Relaxed structures: P213 ZrOS(100) on P4mm BaTiO3(100)

1 cell of ZrOS(100) on 2 of BaTiO3(100), with [010] along [011]; the film is strained by +0.0% and −1.5% in the plane and +0.8% along its normal. The learned potential PET-MAD placed the film on the substrate, for up to three pairs of terminations. DFT then relaxed up to 6 Å on each side of the interface, with the rest of the substrate held and the rest of the film rigid, and the same atoms of each slab alone.

The interface (10 Ba, 44 O, 14 S, 10 Ti and 14 Zr atoms), relaxed in r2SCAN+rVV10:
92
Lattice="3.9762 4.0379 0 -3.9762 4.0379 0 0 0 51.84" pbc="T T F"
Ba 0.01 0.02 6.747
Ba 0.01 4.058 6.747
O -1.995 6.006 6.702
O 1.981 6.006 6.702
O -0.008 1.98 8.613
Ti -1.972 2.074 8.595
Ti 2.004 2.074 8.595
O -1.99 3.969 8.605
O 1.986 3.969 8.605
O -0.008 6.018 8.613
O -1.99 6.01 10.642
O 1.986 6.01 10.642
Ba 0.004 0.014 10.652
Ba 0.004 4.052 10.652
O 0 1.974 12.613
Ti -1.988 2.087 12.613
Ti 1.988 2.087 12.613
O -1.988 3.953 12.613
O 1.988 3.953 12.613
O 0 6.012 12.613
Ba 0 0.013 14.601
Ba 0 4.051 14.601
O -1.988 6.012 14.601
O 1.988 6.012 14.601
O 0 1.974 16.589
Ti -1.988 2.087 16.589
Ti 1.988 2.087 16.589
O -1.988 3.953 16.589
O 1.988 3.953 16.589
O 0 6.012 16.589
Ba 0 0.013 18.577
Ba 0 4.051 18.577
O -1.988 6.012 18.577
O 1.988 6.012 18.577
O -1.987 3.953 20.537
O 0.034 6.002 20.538
O 0.032 1.973 20.584
Ti -2.036 2.103 20.578
Ti 1.935 2.086 20.553
O 2.013 3.94 20.591
Ba -0.013 4.087 22.513
O -1.935 5.955 22.553
O 1.945 6.099 22.571
Ba -0.001 8.026 22.556
O 0.032 1.807 24.282
O 1.771 3.947 24.406
Ti 1.938 2.174 24.5
Ti -1.726 2.114 24.586
O -0.079 6.047 24.7
O -1.56 3.918 24.863
Zr 0.166 4.716 26.306
O 2.135 5.474 26.373
S 1.101 2.314 26.854
O -1.087 4.09 27.805
S 0.163 6.78 27.814
Zr -1.24 2.11 28.27
Zr -1.697 5.597 29.157
O 0.239 1.374 29.551
S 1.549 4.165 29.653
S -1.741 3.46 30.621
O -0.533 6.192 30.751
Zr 3.665 4.18 31.16
Zr 0.231 4.721 31.992
O 2.23 4.912 32.483
S 0.917 2.129 32.551
S 0.241 6.842 33.494
O -0.991 4.142 33.572
Zr -1.184 2.127 34.054
Zr -1.726 5.597 34.869
O 0.249 1.369 35.358
S 1.564 4.151 35.425
S -1.738 3.477 36.372
O -0.503 6.177 36.448
Zr 3.661 4.155 36.929
Zr 0.231 4.721 37.744
O 2.23 4.912 38.236
S 0.917 2.129 38.304
S 0.241 6.842 39.247
O -0.991 4.142 39.325
Zr -1.184 2.127 39.806
Zr -1.719 5.621 40.611
O 0.263 1.361 41.087
S 1.559 4.169 41.146
S -1.731 3.461 42.179
O -0.512 6.214 42.181
Zr 3.66 4.18 42.671
Zr 0.189 4.777 43.493
S 0.878 2.112 44.013
O 2.17 4.843 43.965
S 0.272 6.957 45.033
Zr -1.284 2.409 45.112
O -0.796 4.235 45.15

The strained slab of P213 ZrOS(100) alone (14 O, 14 S and 14 Zr atoms), relaxed in r2SCAN+rVV10:
42
Lattice="3.9762 4.0379 0 -3.9762 4.0379 0 0 0 32" pbc="T T F"
Zr 0.56 4.594 6.817
O 2.379 5.076 6.773
S 1.028 2.173 6.861
O -1.068 4.094 7.948
S 0.232 6.795 7.856
Zr -1.126 2.111 8.39
Zr -1.699 5.6 9.213
O 0.28 1.362 9.709
S 1.538 4.157 9.693
S -1.728 3.478 10.749
O -0.519 6.199 10.813
Zr 3.683 4.167 11.27
Zr 0.228 4.726 12.079
S 0.914 2.134 12.638
O 2.228 4.917 12.57
S 0.238 6.847 13.581
O -0.994 4.147 13.659
Zr -1.186 2.132 14.141
Zr -1.729 5.602 14.956
O 0.247 1.374 15.445
S 1.561 4.156 15.512
S -1.74 3.482 16.459
O -0.506 6.182 16.535
Zr 3.658 4.16 17.016
Zr 0.228 4.726 17.831
O 2.228 4.917 18.323
S 0.914 2.134 18.391
S 0.238 6.847 19.334
O -0.994 4.147 19.412
Zr -1.186 2.132 19.893
Zr -1.722 5.626 20.698
O 0.26 1.366 21.174
S 1.556 4.173 21.233
S -1.734 3.465 22.266
O -0.515 6.219 22.268
Zr 3.657 4.185 22.758
Zr 0.187 4.782 23.58
S 0.875 2.117 24.099
O 2.167 4.848 24.052
S 0.269 6.962 25.12
Zr -1.286 2.414 25.199
O -0.799 4.24 25.238

The interface (10 Ba, 44 O, 14 S, 10 Ti and 14 Zr atoms), relaxed in r2SCAN+rVV10:
92
Lattice="3.9762 4.0379 0 -3.9762 4.0379 0 0 0 51.84" pbc="T T F"
O 0.096 1.929 6.519
O -1.941 3.887 6.541
O 2.035 3.887 6.541
O 0.096 5.967 6.519
Ti -2.064 2.096 6.651
Ti 1.912 2.096 6.651
Ba -0.019 4.047 8.452
Ba 3.957 4.047 8.452
O -1.966 6.004 8.531
O 2.011 6.004 8.531
O 0.048 1.962 10.519
Ti -2.057 2.101 10.536
Ti 1.919 2.101 10.536
O -1.969 3.935 10.521
O 2.007 3.935 10.521
O 0.048 6 10.519
Ba 0 0.013 12.505
Ba 0 4.051 12.505
O -1.988 6.012 12.505
O 1.988 6.012 12.505
O 0 1.974 14.492
Ti -1.988 2.087 14.492
Ti 1.988 2.087 14.492
O -1.988 3.953 14.492
O 1.988 3.953 14.492
O 0 6.012 14.492
Ba 0 0.013 16.481
Ba 0 4.051 16.481
O -1.988 6.012 16.481
O 1.988 6.012 16.481
O 0 1.974 18.469
Ti -1.988 2.087 18.469
Ti 1.988 2.087 18.469
O -1.988 3.953 18.469
O 1.988 3.953 18.469
O 0 6.012 18.469
O 1.975 6.007 20.413
Ba 0.003 0.004 20.466
Ba 0.004 4.056 20.463
O -1.982 6.013 20.482
O 0.023 1.984 22.448
Ti 1.986 2.063 22.366
Ti -1.936 2.093 22.536
O 1.989 3.916 22.473
O -1.996 4.011 22.523
O -0.063 6.02 22.526
O 2.023 5.94 24.288
Ba 0.066 4.117 24.472
Ba -0.001 8.02 24.52
O 1.797 2.028 24.805
Zr -1.977 5.966 26.799
O -0.109 6.489 26.805
S -1.484 3.52 27.028
S 1.676 4.138 27.88
O 0.381 1.395 27.988
Zr 0.332 7.498 28.505
Zr -0.203 2.91 29.303
O -2.208 2.718 29.803
S -0.939 5.515 29.822
S -0.237 0.798 30.832
O 0.987 3.517 30.892
Zr 1.19 5.527 31.368
Zr 1.72 2.051 32.177
S -1.57 3.497 32.737
O -0.257 6.28 32.669
S 1.73 4.172 33.679
O 0.498 1.472 33.758
Zr 0.306 7.533 34.239
Zr -0.237 2.927 35.054
O -2.238 2.737 35.543
S -0.923 5.519 35.611
S -0.248 0.807 36.557
O 0.986 3.507 36.633
Zr 1.174 5.523 37.114
Zr 1.72 2.051 37.929
O -0.257 6.28 38.421
S -1.57 3.497 38.489
S 1.73 4.172 39.432
O 0.498 1.472 39.51
Zr 0.306 7.533 39.991
Zr -0.23 2.951 40.796
O -2.224 2.729 41.272
S -0.928 5.537 41.331
S -0.242 0.79 42.364
O 0.977 3.544 42.366
Zr 1.173 5.548 42.857
Zr 1.679 2.108 43.678
O -0.317 6.211 44.15
S -1.609 3.48 44.198
S 1.761 4.287 45.218
O 0.693 1.565 45.336
Zr 0.206 7.815 45.297

The interface (10 Ba, 44 O, 14 S, 10 Ti and 14 Zr atoms), relaxed in r2SCAN+rVV10:
92
Lattice="3.9762 4.0379 0 -3.9762 4.0379 0 0 0 53.76" pbc="T T F"
O -1.995 6.006 7.44
O 1.981 6.006 7.44
Ba 0.01 0.02 7.485
Ba 0.01 4.058 7.485
Ti -1.972 2.074 9.333
Ti 2.004 2.074 9.333
O -1.99 3.969 9.343
O 1.986 3.969 9.343
O -0.008 1.98 9.351
O -0.008 6.018 9.351
Ba 0.004 0.014 11.39
Ba 0.004 4.052 11.39
O -1.99 6.01 11.38
O 1.986 6.01 11.38
O 0 1.974 13.351
Ti -1.988 2.087 13.351
Ti 1.988 2.087 13.351
O -1.988 3.953 13.351
O 1.988 3.953 13.351
O 0 6.012 13.351
Ba 0 0.013 15.339
Ba 0 4.051 15.339
O -1.988 6.012 15.339
O 1.988 6.012 15.339
O 0 1.974 17.327
Ti -1.988 2.087 17.327
Ti 1.988 2.087 17.327
O -1.988 3.953 17.327
O 1.988 3.953 17.327
O 0 6.012 17.327
Ba 0 0.013 19.315
Ba 0 4.051 19.315
O -1.988 6.012 19.315
O 1.988 6.012 19.315
O -0.045 1.968 21.312
Ti -1.93 2.101 21.287
Ti 2.05 2.091 21.318
O -1.999 3.945 21.264
O 1.976 3.947 21.347
O -0.034 6.014 21.277
Ba -3.907 4.027 23.294
Ba -0.004 4.073 23.285
O -1.981 5.916 23.277
O 1.913 6.113 23.304
O -0.065 2.047 25.041
O 1.985 4.003 24.997
Ti -1.818 1.921 25.234
Ti 2.087 2.22 25.265
O -0.13 5.965 25.316
O -2.154 3.812 25.832
O 1.554 2.195 27.191
S 2.742 5.058 27.496
Zr -2.701 4.265 27.7
Zr 0.971 3.647 28.604
O -1.08 3.634 28.854
S 0.163 6.299 29.026
S 0.885 1.57 30.072
O 2.059 4.259 30.217
Zr -1.646 2.272 30.461
Zr -1.088 6.833 31.43
O 0.922 7.019 31.832
S -0.435 4.237 31.927
S 2.884 4.915 32.886
O 1.651 2.215 32.964
Zr -2.517 4.238 33.445
Zr 0.916 3.671 34.261
O -1.085 3.48 34.75
S 0.23 6.262 34.817
S 0.905 1.55 35.764
O 2.139 4.25 35.839
Zr -1.649 2.228 36.32
Zr -1.103 6.832 37.135
O 0.896 7.023 37.627
S -0.417 4.24 37.695
S 2.884 4.915 38.638
O 1.651 2.215 38.716
Zr -2.517 4.238 39.197
Zr 0.916 3.671 40.013
O -1.085 3.48 40.502
S 0.23 6.262 40.569
S 0.916 1.574 41.536
O 2.148 4.227 41.613
Zr -1.656 2.198 42.026
Zr -1.138 6.854 43
S -0.43 4.311 43.326
O 0.91 7.064 43.3
S 2.942 5.005 44.383
O 1.604 2.272 44.653
Zr -2.496 4.174 44.927
Zr 0.755 4.067 45.502
O -0.992 3.705 46.172
S 0.338 6.42 46.338

The strained slab of P213 ZrOS(100) alone (14 O, 14 S and 14 Zr atoms), relaxed in r2SCAN+rVV10:
42
Lattice="3.9762 4.0379 0 -3.9762 4.0379 0 0 0 33.6" pbc="T T F"
S 2.734 4.824 7.229
O 1.434 2.122 7.375
Zr -2.882 4.404 8.019
Zr 0.995 3.636 8.621
O -1.121 3.517 8.891
S 0.142 6.214 9.152
S 0.846 1.548 10.218
O 2.102 4.24 10.252
Zr -1.673 2.261 10.547
Zr -1.081 6.833 11.515
O 0.915 7.014 11.934
S -0.438 4.229 12.009
S 2.882 4.912 12.975
O 1.649 2.212 13.053
Zr -2.519 4.236 13.534
Zr 0.914 3.668 14.349
O -1.087 3.478 14.838
S 0.228 6.26 14.906
S 0.903 1.548 15.852
O 2.138 4.248 15.928
Zr -1.651 2.226 16.409
Zr -1.105 6.829 17.224
O 0.895 7.021 17.716
S -0.419 4.238 17.784
S 2.882 4.912 18.727
O 1.649 2.212 18.805
Zr -2.519 4.236 19.286
Zr 0.914 3.668 20.102
O -1.087 3.478 20.591
S 0.228 6.26 20.658
S 0.914 1.572 21.625
O 2.146 4.225 21.701
Zr -1.658 2.195 22.114
Zr -1.14 6.851 23.089
S -0.432 4.309 23.415
O 0.908 7.061 23.389
S 2.94 5.003 24.471
O 1.602 2.27 24.742
Zr -2.498 4.171 25.015
Zr 0.753 4.064 25.59
O -0.994 3.703 26.261
S 0.336 6.418 26.427
